Relaxed surfaces of K2GeMgS4 (Fddd)

Miller indices refer to the conventional cell with roughly a = 6.0 Å, b = 13.2 Å, c = 21.7 Å. A slab's termination, or an adsorbate's site, needn't be the most stable one. Unless it was free, the lattice is the bulk crystal's, which may come from another functional.

A (011) slab (4 Ge, 8 K, 4 Mg and 16 S atoms), relaxed in r2SCAN+rVV10 with the first 12 atoms held:
32
Lattice="5.9686 0 0 0 12.6168 0 0 0 25.3035" pbc="T T F"
S 0.175 4.567 10.287
S 4.301 10.875 10.287
S 2.809 2.464 11.582
S 1.668 8.772 11.582
K 2.984 5.811 11.89
K 1.492 12.119 11.89
K 0 3.336 13.414
K 4.476 9.644 13.414
S 4.652 0.374 13.722
S 5.793 6.683 13.722
S 3.16 4.58 15.017
S 1.317 10.888 15.017
K 1.613 6.232 8.007
K 2.863 12.541 8.007
S 2.841 3.228 8.093
S 1.635 9.537 8.093
S 0.194 1.092 9.428
S 4.283 7.4 9.428
Ge 1.5 2.843 9.822
Mg 4.496 2.828 9.823
Mg 5.949 9.137 9.823
Ge 2.976 9.152 9.822
Mg 2.965 0.01 15.48
Mg 1.512 6.319 15.48
Ge 4.485 6.303 15.482
Ge 5.96 12.612 15.482
S 1.298 1.746 15.875
S 3.178 8.055 15.875
S 5.826 5.918 17.211
S 4.619 12.227 17.211
K 4.598 2.914 17.297
K 5.848 9.223 17.297

A (001) slab (2 Ge, 4 K, 2 Mg and 8 S atoms), relaxed in r2SCAN+rVV10:
16
Lattice="5.9686 0 0 2.9843 6.6168 0 0 0 23.8377" pbc="T T F"
K 0 0 7.873
S 2.846 2.002 8.014
S 6.107 4.614 8.014
Ge 1.492 3.308 9.187
Mg 4.476 3.308 9.28
S 6.17 2.003 10.45
S 2.783 4.614 10.45
K 2.984 0 10.71
K 1.492 3.308 13.127
S 4.275 1.306 13.388
S 4.678 5.311 13.388
Mg 0 0 14.558
Ge 2.984 0 14.651
S 1.63 1.306 15.824
S 7.323 5.311 15.824
K 4.476 3.308 15.965

A (133) slab (8 Ge, 16 K, 8 Mg and 32 S atoms), relaxed in r2SCAN+rVV10 with the first 22 atoms held:
64
Lattice="11.1327 0 0 -3.9328 11.9882 0 0 0 29.3696" pbc="T T F"
K 4.8 5.086 12.053
S 1.06 5.168 12.379
Ge -0.766 6.388 12.698
Ge 0 0 13.493
S 9.306 1.22 13.812
K 5.566 1.302 14.138
S 1.826 0.993 14.27
Mg 7.966 5.6 14.287
K -0.766 9.899 14.437
S 2.691 10.115 14.492
S 6.909 10.073 14.576
S 5.858 6.728 14.793
S -1.058 6.686 14.878
K 2.4 6.903 14.932
S 3.74 3.82 15.099
Mg 4.8 11.201 15.082
K 0 3.511 15.232
S 7.393 3.593 15.558
Ge 5.566 4.813 15.877
Ge 2.4 10.414 16.672
S 0.574 11.634 16.991
K -3.166 11.716 17.317
S 4.683 0.367 7.892
K 3.737 4.675 7.996
Mg 3.028 11.856 8.451
S 2.069 7.334 8.679
S 4.6 10.122 8.716
K -0.284 9.615 8.938
S 5.709 6.696 9.117
Ge 4.062 8.059 9.444
Ge 4.88 1.209 9.96
S 7.042 1.768 10.006
S 3.354 2.73 10.475
K 10.004 2.812 11.069
Mg 1.615 7.214 11.065
S -3.611 11.778 11.299
K 7.111 8.411 11.523
S 0.604 11.595 11.468
S 3.759 8.129 11.691
S -0.476 8.335 11.723
K 3.985 11.164 11.688
Mg 2.455 0.873 11.861
S 8.507 5.408 11.949
S 4.259 11.394 17.42
Mg 3.111 3.94 17.509
S 2.11 8.467 17.646
K 8.781 5.637 17.681
S -2.126 8.673 17.679
K 5.655 8.39 17.847
S 1.029 5.206 17.902
S 5.244 5.023 18.071
K 6.695 2.001 18.3
Mg 0.019 9.587 18.304
S 2.212 2.083 18.894
S 9.657 3.045 19.364
Ge 0.686 3.605 19.41
Ge -2.429 8.743 19.926
S 7.057 10.105 20.252
K 1.918 7.186 20.432
S 8.166 6.68 20.654
S -0.436 9.467 20.691
Mg -1.394 4.945 20.919
K 1.829 0.138 21.373
S 0.883 4.446 21.477

A (111) slab (4 Ge, 8 K, 4 Mg and 16 S atoms), relaxed in r2SCAN+rVV10 with the first 12 atoms held:
32
Lattice="7.2587 0 0 1.227 11.0816 0 0 0 25.752" pbc="T T F"
S 5.54 1.033 11.013
K 7.259 3.798 11.022
Mg 3.629 5.207 11.379
S 1.863 9.459 11.435
S 1.767 6.161 12.641
Mg 7.259 10.414 12.698
K 2.402 0.741 13.054
S 4.121 3.506 13.064
S 5.396 8.974 13.353
Ge 2.402 4.539 14.016
S 0.684 3.178 14.362
K 6.032 5.948 14.373
S 6.618 4.69 7.673
K 4.531 1.782 8.078
S 7.579 10.158 8.167
Ge 5.088 5.414 8.856
S 3.098 4.635 8.988
K 1.069 7.33 9.183
S 1.695 1.348 9.755
Ge 8.475 11.072 9.935
K 4.783 9.779 10.008
S 5.514 6.617 10.615
K 2.714 8.501 14.613
S 7.621 11.033 15.057
Ge 6.336 9.268 15.419
S 3.126 5.255 15.993
S 7.681 7.623 16.142
K 5.002 2.553 16.235
Mg 0.864 4.698 16.573
S 4.761 9.191 16.971
Mg 5.858 7.077 17.602
S 6.267 4.793 17.965

A (122) slab (12 Ge, 24 K, 12 Mg and 48 S atoms), relaxed in r2SCAN+rVV10 with the first 34 atoms held:
96
Lattice="12.6168 0 0 -5.6765 16.4153 0 0 0 27.7668" pbc="T T F"
K 0.134 11.788 11.793
K 0.498 5.712 11.877
S 8.05 7.77 12.139
S 3.844 5.796 12.221
Ge 0 0 12.347
Mg 3.47 8.208 12.347
S -0.374 2.157 12.714
K 2.972 2.496 12.817
S -1.11 8.39 12.796
K 6.806 4.627 12.901
S 5.212 15.148 12.922
S 10.153 4.966 13.005
Ge 9.779 7.123 13.371
Mg 0.632 15.33 13.371
S 5.934 1.327 13.497
S -3.948 15.768 13.579
K 9.281 1.41 13.841
K 3.968 11.749 13.925
S -1.097 13.807 14.187
S 7.315 11.833 14.27
Ge 3.47 6.037 14.396
Mg 6.94 14.245 14.396
S 3.096 8.194 14.762
S 2.361 14.428 14.844
K 6.443 8.533 14.866
K -2.34 10.664 14.95
S 1.741 4.77 14.971
S 1.006 11.003 15.053
Mg 9.779 4.952 15.42
Ge 0.632 13.16 15.42
S 9.404 7.364 15.546
S 5.199 5.39 15.628
K 0.134 7.448 15.89
K 0.498 1.372 15.974
S 4.212 9.505 8.006
K 0.278 9.819 7.975
Mg 5.47 11.556 8.193
S 7.734 12.177 8.219
S -0.158 6.572 8.445
S -1.224 12.5 8.463
S 10.967 3.159 8.694
Ge 0.003 4.51 8.664
S 6.331 5.496 8.924
K 3.403 6.367 8.871
S -2.691 9.185 8.882
K 6.92 8.404 9.125
Ge -2.945 11.406 9.139
Mg 6.252 3.296 9.412
S 1.747 3.631 9.56
K 9.298 5.688 9.728
S 3.802 12.466 9.741
K 3.865 15.714 10.022
S 4.567 1.717 10.127
Ge 3.691 10.258 10.054
Mg -0.06 2.063 10.243
S -5.403 16.109 10.156
K -2.288 14.938 10.267
S 8.058 2.176 10.673
S 1.85 9.279 10.786
S 0.926 15.227 10.993
K 6.725 12.818 11.197
Ge 6.286 0.989 11.304
Mg -2.839 9.303 11.293
S -3.074 11.691 11.384
S 5.229 9.736 11.571
S 8.02 3.424 16.196
S 3.706 1.469 16.382
Mg 3.471 3.857 16.473
Ge 6.963 12.171 16.463
K 6.523 0.342 16.57
S 6.646 14.348 16.774
S -1.218 3.881 16.98
S 5.191 10.984 17.094
Mg 0.692 11.097 17.524
K -2.756 14.637 17.5
S -3.935 11.443 17.64
S 0.359 13.466 17.61
Ge 9.558 2.902 17.712
K 3.707 13.861 17.744
S 9.446 0.694 18.026
K 3.95 7.472 18.039
S -1.115 9.529 18.207
Mg 6.997 9.864 18.355
Ge 3.577 1.754 18.628
K 6.328 4.756 18.641
S 6.917 7.664 18.843
S 3.323 3.975 18.885
K 9.845 6.793 18.895
Ge 0.629 8.65 19.103
S 2.282 10.001 19.073
S 1.856 0.66 19.304
S 0.79 6.588 19.322
S 5.514 0.983 19.548
Mg 7.779 1.604 19.574
K 0.354 3.341 19.792
S 9.037 3.655 19.761

A (153) slab (10 Ge, 20 K, 10 Mg and 40 S atoms), relaxed in r2SCAN+rVV10 with the first 36 atoms held:
80
Lattice="13.9842 0 0 4.4311 13.2354 0 0 0 29.3406" pbc="T T F"
Ge 6.342 7.942 12.092
S 16.399 10.998 12.364
S 11.529 12.497 12.392
Ge 3.171 2.317 12.665
S 3.065 0.111 12.882
S 8.133 7.105 13.099
K 13.495 9.74 13.13
Mg 4.431 9.927 13.238
S 4.55 7.488 13.32
K 9.351 10.114 13.346
K 10.324 4.115 13.703
S 15.126 6.742 13.728
Mg 15.244 4.302 13.811
K 6.181 4.489 13.919
S 11.542 7.125 13.949
S 12.179 0.884 14.166
Ge 16.505 11.913 14.384
S 8.147 1.733 14.657
S 3.277 3.232 14.684
Ge 13.334 6.288 14.957
S 13.228 4.082 15.174
K 5.242 0.476 15.422
S 4.312 11.076 15.392
Mg 10.163 0.663 15.53
K 1.099 0.85 15.638
S 14.713 11.459 15.613
K 6.503 8.086 15.995
S 11.304 10.713 16.02
Mg 11.423 8.273 16.103
K 16.344 8.46 16.211
S 7.721 11.096 16.241
S 8.358 4.855 16.459
Ge 8.252 2.648 16.676
S 4.325 5.704 16.949
S 13.439 7.203 16.976
Ge 9.513 10.259 17.249
S 9.057 2.772 7.594
Mg 9.889 0.799 8.627
K 6.299 2.357 8.773
S 9.861 12.51 9.296
K 8.464 9.53 9.379
S 13.602 11.916 9.41
Ge 9.902 3.57 9.508
S 10.351 5.723 9.508
S 11.529 2.072 9.915
S 6.327 6.953 10.091
Ge 11.601 11.551 10.347
S 11.309 9.408 10.655
Mg 8.348 5.842 10.937
K 3.568 5.62 11.014
K 12.806 6.69 11.033
S 8.374 3.378 11.142
K 13.958 0.369 11.445
Mg 5.106 0.293 11.486
S 5.009 2.773 11.538
S 1.396 3.221 11.654
S 6.466 10.143 11.911
K 9.803 0.509 12.031
K 1.62 4.457 17.309
S 9.388 8.058 17.429
S 10.027 1.744 17.687
S 6.414 2.193 17.802
K 11.449 4.597 17.895
Mg 6.317 4.673 17.855
S 3.049 1.587 18.199
K 17.032 11.51 18.308
K 12.286 12.581 18.327
Mg 7.506 12.358 18.404
S 4.545 8.793 18.685
Ge 4.253 6.65 18.993
S 9.527 11.247 19.249
S 13.879 2.893 19.425
Ge 1.522 1.396 19.832
S 5.503 12.477 19.833
S 2.252 6.284 19.93
S 5.993 5.691 20.045
K 7.39 8.67 19.961
K 5.124 2.608 20.568
Mg 1.534 4.166 20.714
S 2.366 2.193 21.746

A (153) slab (16 Ge, 32 K, 16 Mg and 64 S atoms), relaxed in r2SCAN+rVV10 with the first 38 atoms held:
128
Lattice="13.9842 0 0 4.4311 13.2354 0 0 0 36.2173" pbc="T T F"
Mg 10.163 0.663 15.53
K 1.099 0.85 15.638
S 14.713 11.459 15.613
K 6.503 8.086 15.995
S 11.304 10.713 16.02
Mg 11.423 8.273 16.103
K 16.344 8.46 16.211
S 7.721 11.096 16.241
S 8.358 4.855 16.459
Ge 8.252 2.648 16.676
S 4.325 5.704 16.949
S 13.439 7.203 16.976
Ge 9.513 10.259 17.249
S 9.407 8.052 17.466
S 10.044 1.812 17.684
K 15.405 4.447 17.714
Mg 6.342 4.634 17.822
S 6.461 2.194 17.905
K 11.262 4.821 17.93
S 3.052 1.449 18.313
K 16.666 12.057 18.287
Mg 7.602 12.244 18.395
S 13.453 1.831 18.533
K 12.522 12.431 18.503
S 4.537 8.826 18.751
Ge 4.431 6.619 18.968
S 14.488 9.675 19.241
S 9.618 11.174 19.268
Ge 1.26 0.994 19.541
S 5.586 12.023 19.759
S 6.223 5.783 19.976
K 11.584 8.418 20.006
Mg 16.505 8.605 20.114
S 2.639 6.165 20.197
K 7.441 8.792 20.222
K 8.413 2.793 20.58
S 13.215 5.42 20.605
Mg 13.334 2.98 20.687
S 8.965 2.518 7.519
Mg 9.748 0.562 8.621
K 6.197 2.339 8.74
K 8.353 9.511 9.207
S 9.778 12.473 9.233
Ge 9.85 3.349 9.404
S 10.359 5.488 9.353
S 13.489 11.735 9.561
S 11.43 1.826 9.841
S 6.339 6.851 9.926
Ge 11.423 11.442 10.353
S 11.106 9.3 10.61
Mg 8.337 5.665 10.735
K 3.555 5.605 10.933
S 8.315 3.225 11.04
K 12.692 6.64 11.027
Mg 4.919 0.23 11.422
K 13.804 0.479 11.423
S 4.916 2.717 11.536
S 1.302 3.341 11.549
S 6.58 9.994 11.823
Ge 6.425 7.784 11.947
K 9.655 0.442 12.086
S 16.418 10.998 12.33
S 11.275 12.361 12.42
Ge 3.003 2.325 12.573
S 2.803 0.127 12.7
S 8.192 6.853 12.918
K 13.379 9.907 13.047
Mg 4.496 9.897 13.094
S 4.63 7.425 13.226
K 9.395 9.87 13.328
K 10.148 4.226 13.72
Mg 15.165 4.378 13.739
S 15.05 6.827 13.651
K 6.106 4.459 13.976
S 11.487 7.167 13.957
S 12.193 0.857 14.21
Ge 16.522 11.865 14.366
S 3.127 3.202 14.62
S 8.142 1.731 14.66
Ge 13.3 6.335 14.933
S 13.16 4.131 15.111
K 5.237 0.412 15.253
S 4.336 11 15.321
S 9.607 5.878 20.896
K 4.275 3.231 20.965
S 14.768 12.748 21.106
Ge 14.628 10.544 21.285
S 6.385 0.441 21.597
S 1.37 1.912 21.557
Ge 11.405 5.013 21.852
S 11.303 2.786 22.007
K 7.838 12.419 22.241
S 16.44 9.711 22.26
Mg 12.763 12.5 22.479
K 17.78 12.652 22.497
S 12.878 10.051 22.566
K 4.548 7.008 22.89
S 9.313 9.453 22.992
Mg 9.448 6.981 23.123
K 14.548 6.971 23.17
S 5.752 10.025 23.3
S 6.709 3.516 23.517
Ge 6.509 1.317 23.645
S 2.668 4.517 23.798
S 11.51 5.88 23.887
K 13.842 3.201 24.131
Ge 7.519 9.094 24.27
S 7.364 6.884 24.394
S 8.21 0.301 24.668
S 4.596 0.926 24.681
K 9.692 3.164 24.794
Mg 4.593 3.413 24.795
S 1.197 0.418 25.178
K 15.236 10.239 25.19
K 10.389 11.273 25.284
Mg 5.606 11.213 25.483
S 2.838 7.579 25.607
Ge 2.521 5.436 25.864
S 7.605 10.027 26.291
S 12.066 1.817 26.376
S 14.439 5.143 26.656
Ge 13.647 0.294 26.813
S 17.569 11.39 26.865
S 4.166 4.405 26.984
K 5.591 7.367 27.01
K 3.316 1.304 27.477
Mg 13.748 3.081 27.596
S 0.547 1.125 28.698

A (121) slab (10 Ge, 20 K, 10 Mg and 40 S atoms), relaxed in r2SCAN+rVV10 with the first 32 atoms held:
80
Lattice="11.1494 0 0 -3.1952 17.5334 0 0 0 26.4114" pbc="T T F"
K 0.202 5.582 11.329
K 4.978 9.965 11.329
S 6.412 17.174 11.505
S 3.14 4.246 11.761
S 2.435 7.86 11.982
S 4.016 13.225 12.004
Mg 10.351 1.886 12.121
Ge 3.977 6.27 12.121
Ge 8.753 10.653 12.121
Mg 2.379 15.036 12.121
S 8.714 3.698 12.237
S -0.854 9.063 12.26
S -1.559 12.677 12.481
S 3.123 17.282 12.736
K 7.752 6.958 12.912
K 1.379 11.341 12.912
K 5.777 3.085 13.499
K -2.194 16.235 13.499
S 7.211 10.294 13.676
S 0.743 14.899 13.931
S 3.233 0.979 14.152
S 4.815 6.344 14.175
Ge 9.552 3.773 14.291
Mg 3.178 8.156 14.291
Mg 7.954 12.539 14.291
Ge 1.581 16.923 14.291
S -0.055 2.182 14.43
S 6.318 14.351 14.407
S -0.76 5.796 14.651
S 3.922 10.401 14.906
K 8.551 0.077 15.082
K 2.177 4.46 15.082
S 9.525 0.167 7.863
S 0.015 9.03 8.011
S 1.214 5.489 8.051
Mg 6.574 15.343 8.143
Ge -0.276 6.923 8.219
S 5.118 13.508 8.519
K 8.89 3.255 8.736
K 2.999 8.25 8.723
S 9.029 6.528 9.28
K -0.497 12.799 9.34
S -2.421 15.634 9.281
S 5.956 2.488 9.373
S 2.383 11.269 9.549
K 3.811 17.258 9.575
Ge 10.825 0.019 9.677
S 1.815 14.862 9.768
Mg -1.616 8.894 9.868
Ge 3.33 13.201 9.859
Mg 4.891 4.354 10.015
S 0.692 1.922 10.141
S 7.912 10.65 10.066
S 5.483 6.662 10.525
K 3.636 0.903 10.712
K 6.865 13.854 11.22
K 3.469 13.721 15.192
K -1.257 9.139 15.7
S 8.046 3.381 15.886
S 1.687 8.12 16.271
S 2.421 16.925 16.346
Mg 8.638 5.688 16.396
Mg 3.995 1.148 16.543
S 8.518 12.714 16.643
Ge 7.004 14.375 16.553
Ge 2.704 10.023 16.734
K 6.522 10.317 16.837
S 7.95 16.307 16.862
S 7.573 7.554 17.038
S 4.5 3.514 17.132
S 1.605 11.942 17.131
K -0.319 14.777 17.071
K 10.53 1.792 17.689
K 4.638 6.787 17.675
S 5.215 14.068 17.892
Ge 2.655 3.12 18.192
Mg 3.76 12.232 18.268
S 2.365 1.012 18.401
S 1.165 4.554 18.361
S 4.003 9.875 18.548

A (111) slab (4 Ge, 8 K, 4 Mg and 16 S atoms), relaxed in r2SCAN+rVV10 with the first 12 atoms held:
32
Lattice="7.2587 0 0 1.227 11.0816 0 0 0 24.9031" pbc="T T F"
Ge 0 0 10.474
S 5.492 6.647 11.136
S 5.54 1.033 11.426
K 7.259 3.798 11.435
Mg 3.629 5.207 11.792
S 1.863 9.459 11.849
S 1.767 6.161 13.054
Mg 7.259 10.414 13.111
K 2.402 0.741 13.468
S 4.121 3.506 13.477
S 5.396 8.974 13.767
Ge 2.402 4.539 14.429
S 6.181 4.982 8.047
S 3.953 7.966 8.034
Mg 2.691 9.938 8.333
K 4.641 2.29 8.454
S 7.601 10.203 8.589
Ge 4.654 6.058 9.1
K 0.896 7.06 9.314
S 2.92 4.702 9.56
S 1.873 0.931 9.713
K 5.031 9.531 10.644
K 5.857 6.09 14.259
S 0.53 3.608 15.19
S 7.968 10.918 15.343
K 2.733 8.56 15.589
Ge 6.234 9.563 15.803
S 3.287 5.418 16.314
K 5.02 2.249 16.449
Mg 0.939 5.683 16.57
S 6.935 7.654 16.869
S 4.707 10.638 16.856
